Relaxed point defects in Zr3SnO8 (P-43m)

Each is one defect in a periodic cell, named by the atoms that it adds and removes. Nearby atoms may have rearranged, and its site needn't be the most stable one. Unless it was free, the lattice is the bulk crystal's, which may come from another functional.

One interstitial Br atom (BrO64Sn8Zr24, charge -1), relaxed in r2SCAN:
97
Lattice="10.257 0 0 0 10.257 0 0 0 10.257" pbc="T T T"
Zr 7.678 2.604 0.019
Sn 5.182 5.069 0.041
Sn 10.235 5.174 0.073
Zr 2.407 2.753 0.174
Br 3.076 0.244 0.253
O 4.546 8.45 0.611
O 6.315 6.294 1.102
O 1.128 6.384 1.112
O 9.187 9.153 1.134
O 5.982 1.22 1.23
O 9.043 4.02 1.157
O 3.923 4.079 1.198
O 0.842 1.293 1.295
O 8.808 6.617 1.445
O 6.759 8.895 1.373
O 6.514 3.726 1.47
O 1.306 3.847 1.542
O 3.59 6.548 1.517
O 1.508 8.827 1.503
O 8.553 1.57 1.567
O 3.262 1.98 1.978
Zr 5.143 7.712 2.451
Zr 0.014 7.762 2.517
Zr 7.675 0.023 2.601
Zr 5.055 2.645 2.644
Zr 10.123 2.641 2.639
Zr 2.521 5.21 2.618
Zr 7.657 5.17 2.565
Zr 2.404 0.176 2.756
O 3.633 8.899 3.401
O 1.49 6.692 3.641
O 6.651 6.654 3.574
O 8.771 8.806 3.632
O 6.513 1.471 3.731
O 8.659 3.681 3.68
O 1.304 1.546 3.849
O 3.622 3.862 3.862
O 9.134 6.286 3.941
O 6.247 9.112 3.903
O 9.042 1.157 4.017
O 1.041 4.041 4.036
O 6.202 4.028 4.026
O 4.051 6.434 3.962
O 1.115 9.188 4.017
O 3.921 1.197 4.078
Sn 5.186 0.045 5.069
Sn 4.997 5.152 5.148
Zr 2.612 7.745 5.069
Zr 7.706 7.669 5.067
Sn 10.234 0.077 5.174
Zr 2.523 2.621 5.207
Zr 7.659 2.568 5.171
Sn 10.199 5.198 5.195
O 4.008 9.094 6.094
O 6.319 6.205 6.201
O 9.139 9.085 6.242
O 6.314 1.106 6.298
O 9.139 3.942 6.285
O 1.219 6.257 6.256
O 1.127 1.113 6.386
O 4.055 3.967 6.434
O 3.59 1.523 6.548
O 3.704 6.52 6.516
O 8.838 6.55 6.547
O 6.622 8.751 6.499
O 8.809 1.446 6.615
O 1.517 8.758 6.554
O 1.493 3.643 6.689
O 6.655 3.578 6.653
Zr 5.177 7.615 7.613
Zr 7.764 10.173 7.643
Zr 5.143 2.457 7.711
Zr 2.612 5.073 7.741
Zr 7.708 5.071 7.666
Zr 0.102 7.666 7.663
Zr 2.652 10.216 7.65
Zr 0.019 2.519 7.761
O 4.538 0.625 8.46
O 3.568 8.495 8.489
O 6.625 6.505 8.745
O 8.869 8.743 8.739
O 1.516 1.506 8.827
O 8.774 3.637 8.805
O 1.519 6.556 8.756
O 6.759 1.373 8.899
O 3.636 3.411 8.901
O 6.455 8.946 8.94
O 1.13 9.049 9.045
O 6.251 3.908 9.11
O 4.012 6.1 9.087
O 9.141 6.246 9.084
O 9.193 1.141 9.152
O 1.115 4.017 9.184
Sn 5.5 10.133 10.131
Zr 7.765 7.646 10.173
Zr 2.652 7.655 10.212
Sn 0.095 10.238 10.238

One interstitial Br atom (BrO64Sn8Zr24, charge +1), loosely relaxed in r2SCAN:
97
Lattice="10.257 0 0 0 10.257 0 0 0 10.257" pbc="T T T"
Sn 5.107 10.188 0.008
Zr 7.526 2.622 0.075
Zr 2.6 2.684 0.076
Zr 7.726 7.466 0.077
Sn 10.193 5.02 0.154
O 8.465 0.908 0.704
O 0.642 2.004 0.807
O 9.249 8.658 0.985
Br 1.128 0.258 1.135
O 1.084 6.359 1.088
O 6.057 1.221 1.208
O 4.054 4.028 1.239
O 6.269 6.244 1.158
O 9.069 3.799 1.302
O 6.649 8.801 1.26
O 3.692 6.655 1.383
O 1.53 3.964 1.542
O 8.804 6.33 1.486
O 4.137 9.29 1.492
O 6.594 3.653 1.583
O 1.675 8.644 1.643
O 3.46 1.638 1.695
Zr 7.663 0.053 2.498
Zr 0 7.614 2.547
Zr 5.072 2.598 2.625
Zr 2.651 5.254 2.636
Zr 5.208 7.713 2.55
Zr 0.153 2.8 2.741
Zr 7.665 5.051 2.654
Zr 2.859 0.006 2.948
O 9.372 1.071 3.311
O 6.726 1.543 3.616
O 1.594 6.718 3.638
O 6.742 6.667 3.6
O 8.831 8.833 3.59
O 1.626 1.617 3.675
O 3.644 3.737 3.783
O 6.335 9.184 3.803
O 8.8 3.707 3.858
O 4.134 6.313 3.895
O 9.241 6.294 3.995
O 3.858 8.776 3.962
O 6.224 4.042 4.062
O 1.143 4.102 4.086
O 1.275 9.25 4.091
O 4.132 1.175 4.164
Sn 10.101 0.076 4.985
Zr 7.813 7.653 5.081
Zr 2.567 2.597 5.24
Zr 7.53 2.651 5.189
Sn 5.051 5.167 5.207
Zr 2.512 7.726 5.198
Sn 5.221 10.084 5.185
Sn 10.133 5.06 5.287
O 8.487 1.014 5.847
O 9.303 8.85 6.143
O 0.986 1.213 6.23
O 6.056 1.229 6.328
O 1.108 6.29 6.254
O 6.252 6.326 6.279
O 9.116 3.759 6.42
O 4.01 3.972 6.378
O 6.607 8.827 6.361
O 3.668 6.581 6.538
O 4.03 9.175 6.499
O 1.486 3.741 6.639
O 8.775 6.382 6.556
O 6.578 3.688 6.694
O 1.559 8.746 6.683
O 3.504 1.533 6.768
Zr 7.534 0.068 7.513
Zr 0.002 7.633 7.624
Zr 2.567 5.179 7.703
Zr 5.164 7.7 7.667
Zr 2.496 10.249 7.748
Zr 0.158 2.625 7.831
Zr 5.047 2.561 7.786
Zr 7.696 5.056 7.793
O 9.276 0.948 8.29
O 6.704 1.527 8.74
O 1.538 6.615 8.731
O 8.536 8.693 8.665
O 1.614 1.533 8.795
O 6.635 6.593 8.77
O 6.088 9.228 8.837
O 8.797 3.582 8.948
O 3.656 3.851 8.902
O 0.927 9.021 9.044
O 1.132 4.035 9.148
O 9.181 6.195 9.126
O 4.037 6.438 9.058
O 3.555 9 9.071
O 6.234 4.016 9.207
O 4.102 1.366 9.312
Sn 9.614 9.987 9.802
Zr 2.476 7.662 10.218
Sn 5.028 5.208 10.253

One interstitial Br atom (BrO64Sn8Zr24, charge +3), loosely relaxed in r2SCAN:
97
Lattice="10.257 0 0 0 10.257 0 0 0 10.257" pbc="T T T"
Sn 0.098 10.238 0.036
Sn 10.229 5.114 0.158
O 3.913 4.172 0.896
O 1.229 6.472 0.997
O 6.148 1.177 1.142
O 6.301 6.297 1.141
O 9.132 9.089 1.114
O 0.901 1.408 1.197
O 8.995 3.891 1.152
O 3.991 9.267 1.175
O 6.535 3.682 1.397
O 8.849 6.516 1.424
O 3.758 6.847 1.357
O 6.625 8.803 1.407
O 1.431 8.946 1.402
O 3.54 1.523 1.51
O 8.602 1.432 1.557
Br 2.168 2.795 2.054
O 0.951 4.264 2.057
Zr 2.702 5.548 2.392
Zr 7.604 5.148 2.533
Zr 10.236 7.69 2.543
Zr 5.235 7.754 2.55
Zr 5.25 2.541 2.552
Zr 7.649 10.202 2.585
Zr 2.573 10.088 2.661
Zr 9.894 2.515 2.759
O 3.311 3.624 3.288
O 1.461 6.51 3.636
O 8.781 8.765 3.613
O 6.574 1.477 3.673
O 8.519 3.671 3.714
O 6.636 6.641 3.652
O 3.673 8.743 3.674
O 1.355 1.12 3.828
O 6.004 4.028 3.843
O 9.133 6.247 3.937
O 4.028 6.251 3.872
O 3.955 1.213 3.988
O 1.136 8.902 3.988
O 6.253 9.14 3.975
O 9.009 1.101 4.084
O 0.789 3.474 4.414
Sn 5.088 0.035 5.104
Sn 10.2 5.103 5.135
Zr 2.576 7.625 5.136
Zr 7.752 7.685 5.136
Sn 0.09 10.223 5.071
Zr 7.668 2.501 5.231
Sn 5.125 5.188 5.179
Zr 2.42 2.476 5.273
O 3.817 3.932 5.939
O 1.223 6.179 6.198
O 4.038 9.053 6.238
O 9.188 9.107 6.233
O 6.303 1.1 6.253
O 9.083 3.96 6.327
O 6.36 6.276 6.252
O 1.124 1.071 6.377
O 6.528 3.7 6.519
O 3.781 6.523 6.514
O 3.693 1.399 6.625
O 8.868 6.562 6.563
O 1.546 8.721 6.578
O 6.685 8.755 6.598
O 8.776 1.474 6.668
O 1.505 3.568 6.874
Zr 5.262 2.465 7.625
Zr 2.579 5.177 7.634
Zr 5.213 7.681 7.649
Zr 7.782 5.083 7.7
Zr 0.038 7.66 7.663
Zr 2.588 10.198 7.655
Zr 7.776 10.186 7.689
Zr 10.232 2.505 7.758
O 3.826 3.705 8.514
O 1.567 6.662 8.66
O 1.527 1.422 8.813
O 6.649 1.398 8.759
O 8.853 3.634 8.83
O 6.656 6.543 8.785
O 8.854 8.725 8.75
O 3.781 8.847 8.764
O 4.092 1.178 9.104
O 6.354 3.922 9.059
O 9.208 6.218 9.099
O 4.026 6.314 9.052
O 6.366 9.05 9.085
O 1.195 9.127 9.071
O 9.151 1.093 9.181
O 1.303 4.027 9.385
Zr 2.803 2.63 9.843
Sn 5.263 5.186 10.123
Zr 2.592 7.769 10.123
Zr 7.693 2.536 10.249
Zr 7.777 7.669 10.219
Sn 5.207 10.183 10.188

One interstitial Br atom (BrO64Sn8Zr24, charge +5), loosely relaxed in r2SCAN:
97
Lattice="10.257 0 0 0 10.257 0 0 0 10.257" pbc="T T T"
Sn 5.151 10.22 0.003
O 1.328 1.278 0.868
O 3.847 3.828 0.897
O 6.327 1.109 1.132
O 6.225 6.233 1.149
O 1.097 6.31 1.138
O 4.022 9.046 1.146
O 9.058 4.035 1.16
O 9.15 9.157 1.16
O 8.8 1.477 1.461
O 6.595 3.658 1.45
O 3.649 6.588 1.453
O 8.731 6.65 1.471
O 6.635 8.75 1.464
O 1.468 8.782 1.456
O 1.255 3.847 1.746
O 3.871 1.241 1.752
Br 2.541 2.536 2.063
Zr 7.633 5.211 2.525
Zr 5.203 7.636 2.525
Zr 10.18 7.734 2.527
Zr 7.737 10.188 2.528
Zr 5.445 2.464 2.612
Zr 2.455 5.445 2.618
Zr 2.683 9.913 2.632
Zr 9.911 2.699 2.653
O 1.637 1.64 3.297
O 3.445 3.45 3.31
O 6.739 1.4 3.684
O 8.598 3.741 3.704
O 6.538 6.544 3.722
O 1.393 6.741 3.686
O 3.733 8.608 3.694
O 8.846 8.85 3.724
O 9.24 1.234 3.995
O 6.104 3.901 3.977
O 3.894 6.112 3.98
O 9.08 6.304 3.953
O 6.301 9.085 3.951
O 1.23 9.243 3.987
O 3.957 1.101 4.184
O 1.087 3.961 4.178
Sn 10.185 10.185 5.148
Zr 7.678 2.556 5.223
Sn 5.182 5.187 5.168
Sn 10.181 5.191 5.18
Zr 2.557 7.677 5.219
Zr 7.688 7.694 5.163
Sn 5.186 10.186 5.174
Zr 2.554 2.552 5.292
O 1.173 1.173 6.034
O 3.932 3.934 6.032
O 6.276 1.184 6.257
O 9.088 3.942 6.271
O 1.184 6.276 6.258
O 6.316 6.317 6.301
O 3.941 9.088 6.263
O 9.066 9.069 6.307
O 8.787 1.411 6.593
O 6.574 3.726 6.581
O 3.724 6.576 6.582
O 8.831 6.553 6.578
O 1.407 8.789 6.585
O 6.551 8.833 6.578
O 3.64 1.477 6.752
O 1.478 3.639 6.751
Zr 5.206 2.539 7.634
Zr 10.175 2.575 7.633
Zr 2.543 5.201 7.631
Zr 2.576 10.169 7.633
Zr 7.689 5.15 7.725
Zr 5.148 7.692 7.723
Zr 10.231 7.696 7.724
Zr 7.694 10.232 7.722
O 1.415 1.408 8.539
O 3.737 3.73 8.545
O 6.604 1.459 8.768
O 8.82 3.696 8.796
O 1.447 6.587 8.772
O 6.595 6.599 8.793
O 3.683 8.802 8.785
O 8.798 8.802 8.804
O 9.111 1.168 9.128
O 6.298 3.973 9.12
O 3.968 6.287 9.122
O 9.095 6.298 9.116
O 1.161 9.101 9.123
O 6.29 9.103 9.112
O 3.996 1.155 9.182
O 1.169 3.981 9.187
Zr 2.578 2.562 9.702
Sn 0.036 0.032 10.248
Zr 7.697 2.562 10.194
Sn 5.09 5.085 10.237
Sn 10.22 5.146 10.241
Zr 2.559 7.687 10.189
Zr 7.692 7.697 10.207

One interstitial Br atom (BrO64Sn8Zr24, charge +7), loosely relaxed in r2SCAN:
97
Lattice="10.257 0 0 0 10.257 0 0 0 10.257" pbc="T T T"
Sn 0.011 0.043 0.014
Sn 5.082 5.118 0
Sn 10.168 5.21 0.064
O 0.938 1.65 0.855
O 3.482 4.188 0.854
O 9.021 3.955 1.126
O 1.164 6.36 1.123
O 6.163 1.085 1.181
O 6.245 6.224 1.171
O 9.148 9.125 1.165
O 4.036 9.219 1.181
O 8.6 1.403 1.392
O 6.457 3.665 1.4
O 8.805 6.57 1.393
O 3.711 6.79 1.393
O 6.648 8.727 1.421
O 1.449 8.937 1.395
O 3.614 1.505 1.601
Br 2.394 2.727 2.155
Zr 9.822 2.507 2.516
Zr 7.634 5.169 2.531
Zr 2.619 5.559 2.512
Zr 5.245 7.688 2.537
Zr 10.208 7.741 2.53
Zr 7.685 10.132 2.535
Zr 5.429 2.394 2.648
O 1.087 4.037 2.575
Zr 2.732 9.95 2.65
O 1.647 1.65 3.333
O 3.474 3.474 3.332
O 6.811 1.438 3.672
O 8.786 3.759 3.747
O 1.366 6.597 3.741
O 6.572 6.559 3.703
O 3.685 8.569 3.675
O 8.819 8.808 3.699
O 9.263 1.147 3.936
O 6.218 3.924 3.928
O 3.978 6.113 3.932
O 9.06 6.322 3.875
O 6.27 9.107 3.934
O 1.2 9.164 3.929
O 4.106 1.012 4.038
Sn 5.217 5.146 5.146
Sn 10.111 5.263 5.133
Zr 7.677 7.699 5.128
Sn 10.233 10.162 5.145
Zr 7.761 2.562 5.213
O 1.326 3.803 5.157
Zr 2.557 7.615 5.21
Zr 2.828 2.295 5.253
Sn 5.227 10.146 5.286
O 4.146 3.697 5.948
O 1.411 0.988 5.956
O 6.397 1.185 6.238
O 3.934 8.976 6.241
O 9.168 3.972 6.337
O 1.144 6.214 6.334
O 6.306 6.302 6.297
O 9.074 9.069 6.292
O 8.918 1.39 6.544
O 3.729 6.455 6.54
O 8.82 6.554 6.507
O 1.542 3.585 6.61
O 6.669 3.701 6.576
O 1.416 8.714 6.573
O 6.542 8.835 6.551
O 3.858 1.259 6.683
Zr 5.231 2.579 7.606
Zr 2.538 10.148 7.606
Zr 10.076 2.606 7.741
Zr 7.689 5.166 7.695
Zr 2.51 5.307 7.743
Zr 5.153 7.644 7.703
Zr 10.207 7.689 7.695
Zr 7.733 10.222 7.703
O 1.449 1.507 8.457
O 3.619 3.682 8.451
O 6.561 1.389 8.783
O 8.687 3.665 8.812
O 6.58 6.554 8.812
O 1.453 6.698 8.809
O 3.727 8.825 8.786
O 8.812 8.789 8.804
O 9.111 6.265 9.042
O 9.1 1.162 9.092
O 6.163 3.936 9.087
O 3.953 6.289 9.092
O 6.315 9.056 9.069
O 1.176 9.218 9.083
O 3.951 1.186 9.166
O 1.088 4.038 9.165
Zr 2.574 2.56 9.738
Sn 5.16 10.219 10.14
Zr 7.581 2.558 10.182
Zr 7.701 7.675 10.188
Zr 2.558 7.801 10.184

One interstitial Br atom (BrO64Sn8Zr24, atomic moments summing to 0.8 μB), loosely relaxed in r2SCAN:
97
Lattice="10.257 0 0 0 10.257 0 0 0 10.257" pbc="T T T"
Zr 7.679 2.607 0.017
Sn 5.178 5.089 0.035
Zr 2.361 2.826 0.09
Sn 10.217 5.19 0.086
Br 3.188 0.399 0.405
O 4.487 8.519 0.652
O 6.316 6.306 1.102
O 1.14 6.389 1.105
O 9.197 9.138 1.135
O 5.99 1.235 1.235
O 3.928 4.029 1.151
O 9.04 4.009 1.151
O 0.852 1.283 1.288
O 8.821 6.602 1.439
O 6.748 8.897 1.361
O 6.527 3.733 1.478
O 1.298 3.855 1.526
O 3.619 6.522 1.508
O 1.536 8.826 1.513
O 8.559 1.556 1.555
O 3.186 1.954 1.949
Zr 5.136 7.707 2.459
Zr 0.016 7.757 2.52
Zr 7.677 0.019 2.605
Zr 10.123 2.627 2.625
Zr 2.525 5.203 2.614
Zr 7.667 5.176 2.566
Zr 5.121 2.655 2.653
Zr 2.358 0.094 2.827
O 3.607 8.835 3.456
O 6.634 6.644 3.587
O 1.488 6.681 3.636
O 8.757 8.795 3.625
O 6.525 1.479 3.733
O 8.663 3.678 3.677
O 3.612 3.764 3.762
O 1.297 1.53 3.857
O 9.131 6.283 3.941
O 6.233 9.118 3.898
O 3.925 1.152 4.026
O 9.039 1.151 4.006
O 1.055 4.036 4.032
O 6.2 4.017 4.015
O 4.026 6.368 3.964
O 1.078 9.162 4.042
Sn 5.179 0.041 5.086
Zr 2.605 7.713 5.095
Zr 7.71 7.672 5.073
Sn 10.217 0.09 5.191
Zr 2.527 2.617 5.201
Zr 7.668 2.568 5.174
Sn 5.038 5.156 5.153
Sn 10.2 5.189 5.187
O 4.002 9.093 6.119
O 1.229 6.246 6.243
O 6.333 6.216 6.213
O 9.13 9.084 6.244
O 6.316 1.105 6.306
O 9.134 3.942 6.282
O 1.14 1.107 6.39
O 4.029 3.967 6.366
O 3.621 1.511 6.52
O 3.717 6.533 6.53
O 6.618 8.755 6.502
O 8.822 1.44 6.6
O 6.637 3.59 6.643
O 8.855 6.553 6.552
O 1.513 8.749 6.57
O 1.49 3.639 6.679
Zr 5.174 7.629 7.627
Zr 2.656 10.22 7.64
Zr 7.773 10.175 7.639
Zr 5.138 2.462 7.705
Zr 2.606 5.098 7.71
Zr 7.711 5.075 7.67
Zr 0.101 7.67 7.667
Zr 0.019 2.522 7.757
O 4.485 0.661 8.523
O 3.584 8.54 8.536
O 1.512 6.572 8.746
O 1.543 1.516 8.824
O 3.61 3.462 8.835
O 8.759 3.629 8.794
O 6.618 6.504 8.752
O 8.899 8.757 8.755
O 6.751 1.361 8.897
O 6.461 8.944 8.941
O 9.202 1.139 9.138
O 6.235 3.899 9.117
O 4.002 6.123 9.09
O 9.131 6.248 9.083
O 1.201 9.089 9.086
O 1.08 4.044 9.159
Sn 5.523 10.14 10.137
Zr 2.655 7.641 10.216
Zr 7.772 7.641 10.175
Sn 0.095 10.24 10.241

One interstitial Br atom (BrO64Sn8Zr24, charge +2, atomic moments summing to 0.9 μB), loosely relaxed in r2SCAN:
97
Lattice="10.257 0 0 0 10.257 0 0 0 10.257" pbc="T T T"
Zr 2.675 2.657 -0.001
Sn 5.111 10.169 0.028
Zr 7.517 2.628 0.08
Sn 10.163 4.968 0.112
Zr 7.722 7.48 0.073
O 8.532 0.962 0.729
O 0.687 2.059 0.862
O 9.231 8.698 1.012
O 1.11 6.231 1.117
Br 1.208 0.233 1.17
O 6.083 1.227 1.188
O 4.013 4.057 1.213
O 6.264 6.263 1.168
O 6.628 8.818 1.247
O 9.051 3.805 1.335
O 3.682 6.679 1.385
O 1.468 3.856 1.483
O 8.794 6.345 1.481
O 4.12 9.312 1.524
O 6.562 3.682 1.568
O 1.609 8.639 1.579
O 3.486 1.651 1.681
Zr 7.67 0.043 2.494
Zr 5.196 7.72 2.547
Zr 5.079 2.61 2.621
Zr 2.654 5.248 2.642
Zr 10.219 7.581 2.551
Zr 7.648 5.063 2.66
Zr 0.086 2.786 2.81
Zr 2.888 0.038 2.99
O 9.38 1.046 3.336
O 6.742 1.555 3.594
O 1.584 6.738 3.618
O 6.709 6.666 3.62
O 8.837 8.813 3.598
O 1.627 1.637 3.681
O 3.622 3.724 3.751
O 6.342 9.196 3.797
O 8.771 3.705 3.882
O 4.098 6.286 3.872
O 1.12 4.131 4.05
O 9.217 6.276 3.995
O 3.87 8.772 3.984
O 6.206 4.044 4.06
O 1.298 9.268 4.088
O 4.149 1.184 4.177
Sn 10.116 0.062 5.01
Zr 7.806 7.649 5.089
Zr 2.579 2.604 5.243
Zr 7.514 2.645 5.197
Sn 5.057 5.192 5.207
Zr 2.496 7.726 5.197
Sn 5.228 10.071 5.195
Sn 10.126 5.061 5.297
O 8.504 1.025 5.855
O 1 1.209 6.24
O 1.108 6.297 6.245
O 9.289 8.854 6.156
O 6.067 1.229 6.319
O 4.009 3.975 6.348
O 6.258 6.331 6.293
O 9.111 3.761 6.433
O 6.601 8.83 6.361
O 3.674 6.586 6.523
O 4.029 9.184 6.516
O 1.479 3.749 6.611
O 8.778 6.385 6.56
O 6.573 3.7 6.693
O 1.55 8.75 6.686
O 3.507 1.539 6.772
Zr 7.547 0.068 7.517
Zr 10.251 7.636 7.629
Zr 2.574 5.174 7.681
Zr 5.159 7.706 7.677
Zr 2.502 10.244 7.743
Zr 0.162 2.622 7.816
Zr 5.07 2.561 7.763
Zr 7.69 5.062 7.793
O 9.287 0.954 8.292
O 6.726 1.542 8.73
O 1.528 6.6 8.72
O 8.539 8.702 8.677
O 1.609 1.514 8.81
O 6.629 6.599 8.782
O 6.089 9.236 8.835
O 3.681 3.829 8.862
O 8.826 3.603 8.977
O 4.028 6.412 9.047
O 1.164 4.022 9.125
O 9.179 6.21 9.13
O 0.933 9.015 9.063
O 3.563 8.976 9.084
O 6.243 4.024 9.202
O 4.119 1.342 9.297
Sn 9.618 9.999 9.804
Zr 2.474 7.626 10.186
Sn 5.045 5.216 10.255

One interstitial Br atom (BrO64Sn8Zr24, charge +4, atomic moments summing to 0.9 μB), loosely relaxed in r2SCAN:
97
Lattice="10.257 0 0 0 10.257 0 0 0 10.257" pbc="T T T"
Sn 0.113 0.024 0.082
Sn 10.25 5.128 0.155
O 0.885 1.775 0.879
O 3.854 4.152 0.949
O 1.203 6.501 1.028
O 8.97 3.947 1.146
O 9.144 9.116 1.144
O 6.161 1.14 1.166
O 6.277 6.262 1.151
O 4.065 9.231 1.21
O 6.517 3.658 1.4
O 8.835 6.557 1.448
O 3.732 6.839 1.386
O 6.666 8.764 1.436
O 1.44 9.059 1.386
O 8.637 1.429 1.526
O 3.524 1.465 1.511
O 0.995 4.243 2.04
Br 2.213 2.741 2.066
Zr 2.698 5.538 2.431
Zr 7.593 5.162 2.529
Zr 10.238 7.704 2.545
Zr 5.267 2.525 2.569
Zr 5.269 7.712 2.551
Zr 7.66 10.196 2.574
Zr 9.842 2.606 2.697
Zr 2.731 9.998 2.683
O 3.313 3.55 3.352
O 1.353 1.226 3.5
O 1.476 6.609 3.634
O 6.591 1.468 3.678
O 8.509 3.701 3.715
O 6.65 6.622 3.68
O 3.752 8.653 3.72
O 8.851 8.813 3.68
O 6.01 3.994 3.866
O 4.026 6.174 3.898
O 9.158 6.262 3.932
O 3.945 1.125 4.003
O 1.233 9.047 4
O 6.298 9.133 3.977
O 9.044 1.153 4.052
O 0.8 3.489 4.391
Sn 5.125 10.248 5.136
Sn 10.236 10.177 5.06
Zr 7.656 2.507 5.232
Sn 10.187 5.099 5.15
Sn 5.143 5.157 5.21
Zr 2.592 7.61 5.184
Zr 7.744 7.672 5.161
Zr 2.457 2.511 5.278
O 3.855 3.899 6.003
O 1.17 1.044 6.18
O 1.237 6.156 6.202
O 6.303 1.113 6.262
O 9.071 3.938 6.323
O 6.364 6.276 6.273
O 4.018 9.046 6.258
O 9.16 9.078 6.283
O 6.524 3.701 6.534
O 3.789 6.506 6.542
O 3.697 1.395 6.629
O 8.788 1.434 6.637
O 8.875 6.54 6.568
O 1.522 8.686 6.596
O 6.653 8.764 6.6
O 1.497 3.558 6.844
Zr 5.219 2.478 7.628
Zr 2.581 10.173 7.617
Zr 10.195 2.507 7.717
Zr 7.763 5.085 7.715
Zr 2.56 5.164 7.663
Zr 0.018 7.662 7.693
Zr 5.204 7.667 7.684
Zr 7.765 10.18 7.719
O 3.801 3.707 8.562
O 1.515 1.433 8.657
O 1.555 6.674 8.681
O 6.622 1.393 8.774
O 8.841 3.615 8.821
O 6.645 6.54 8.799
O 8.836 8.712 8.774
O 3.774 8.858 8.786
O 4.05 1.185 9.119
O 6.343 3.927 9.07
O 9.191 6.206 9.114
O 4.014 6.314 9.088
O 6.359 9.045 9.104
O 1.185 9.156 9.082
O 9.148 1.077 9.169
O 1.29 4.071 9.32
Zr 2.697 2.59 9.816
Zr 2.586 7.768 10.123
Zr 7.68 2.531 10.229
Sn 5.214 5.141 10.152
Zr 7.766 7.665 10.222
Sn 5.194 10.203 10.171

One interstitial Br atom (BrO64Sn8Zr24, charge +6, atomic moments summing to 0.9 μB), loosely relaxed in r2SCAN:
97
Lattice="10.257 0 0 0 10.257 0 0 0 10.257" pbc="T T T"
Sn 0.032 0.057 0.015
Sn 5.175 10.201 0.102
O 1.64 0.948 0.884
O 4.176 3.501 0.887
O 6.409 1.169 1.098
O 3.95 8.972 1.102
O 9.202 4.059 1.195
O 1.063 6.179 1.19
O 6.215 6.242 1.158
O 9.129 9.159 1.154
O 8.968 1.466 1.388
O 6.781 3.699 1.423
O 3.65 6.428 1.394
O 8.702 6.674 1.439
O 1.416 8.608 1.425
O 6.563 8.812 1.419
O 1.485 3.634 1.587
Br 2.717 2.401 2.132
O 4.077 1.046 2.291
Zr 5.558 2.599 2.536
Zr 7.678 5.252 2.535
Zr 5.158 7.625 2.526
Zr 10.127 7.699 2.532
Zr 2.529 9.819 2.542
Zr 7.749 10.217 2.526
Zr 9.966 2.748 2.665
Zr 2.379 5.412 2.661
O 1.664 1.632 3.321
O 3.486 3.453 3.324
O 6.707 1.408 3.692
O 8.604 3.73 3.698
O 6.542 6.582 3.706
O 1.396 6.773 3.694
O 3.72 8.672 3.699
O 8.803 8.839 3.706
O 9.227 1.23 3.94
O 6.128 3.976 3.947
O 3.895 6.149 3.94
O 9.088 6.293 3.944
O 6.293 9.092 3.897
O 1.152 9.248 3.955
O 1.06 4.058 4.054
O 3.885 1.219 4.631
Zr 7.683 7.694 5.144
Zr 7.648 2.573 5.214
Sn 5.156 5.215 5.157
Sn 10.168 5.209 5.226
Zr 2.547 7.727 5.216
Sn 5.241 10.132 5.181
Sn 10.161 10.222 5.153
Zr 2.469 2.651 5.313
O 1.079 1.28 6.034
O 3.835 4.04 6.029
O 6.24 1.188 6.289
O 9.038 3.948 6.256
O 1.175 6.337 6.254
O 6.297 6.33 6.296
O 3.932 9.134 6.295
O 9.049 9.083 6.295
O 6.53 8.846 6.532
O 8.75 1.422 6.563
O 6.516 3.743 6.56
O 3.7 6.624 6.565
O 8.818 6.561 6.557
O 1.379 8.858 6.564
O 1.368 3.75 6.685
O 3.575 1.544 6.781
Zr 10.159 2.566 7.61
Zr 2.55 5.218 7.612
Zr 5.239 2.545 7.688
Zr 7.647 5.176 7.713
Zr 5.128 7.71 7.713
Zr 10.2 7.733 7.715
Zr 2.57 10.141 7.688
Zr 7.67 10.246 7.711
O 1.431 1.437 8.548
O 3.695 3.697 8.545
O 6.658 1.503 8.765
O 8.83 3.738 8.791
O 1.382 6.558 8.788
O 6.554 6.621 8.793
O 3.616 8.727 8.771
O 8.748 8.815 8.787
O 9.155 1.175 9.079
O 6.285 3.995 9.108
O 3.938 6.229 9.084
O 9.044 6.331 9.091
O 1.118 9.103 9.109
O 6.231 9.145 9.071
O 4.007 1.125 9.245
O 1.169 3.966 9.153
Zr 2.553 2.579 9.751
Sn 10.21 5.167 10.147
Zr 7.766 2.573 10.17
Zr 2.543 7.617 10.175
Zr 7.656 7.721 10.192
Sn 5.071 5.092 10.256
